Relaxed structures from a DFT study of the gas-phase abstraction RuOF4 + SiH3 → RuOF3 + SiH3F

They can include metastable forms and fragments. Learned potentials proposed many of the starting structures.

The products' complex (4 F, 3 H, 1 O, 1 Ru and 1 Si atoms, doublet), relaxed in ωB97X-D3(BJ):
10
pbc="F F F"
Ru 0.891 0.565 1.179
F 1.943 -0.9 1.5
F 0.54 -0.319 -0.856
F 0.961 1.006 2.976
F -0.952 0.422 1.259
O 1.537 1.862 0.442
Si -0.965 -0.602 -1.492
H -1.606 -1.623 -0.645
H -1.67 0.691 -1.511
H -0.68 -1.103 -2.852

The products' complex (4 F, 3 H, 1 O, 1 Ru and 1 Si atoms, doublet), relaxed in ωB97X-D3(BJ):
10
pbc="F F F"
Ru 1.061 -0.973 0.68
F 2.511 0.039 0.194
F -0.128 0.932 0.504
F -0.134 -1.517 -0.623
F 2.061 -2.513 0.446
O 0.61 -1.034 2.24
Si -1.283 1.2 -0.655
H -0.636 0.98 -1.96
H -2.395 0.275 -0.375
H -1.666 2.611 -0.45
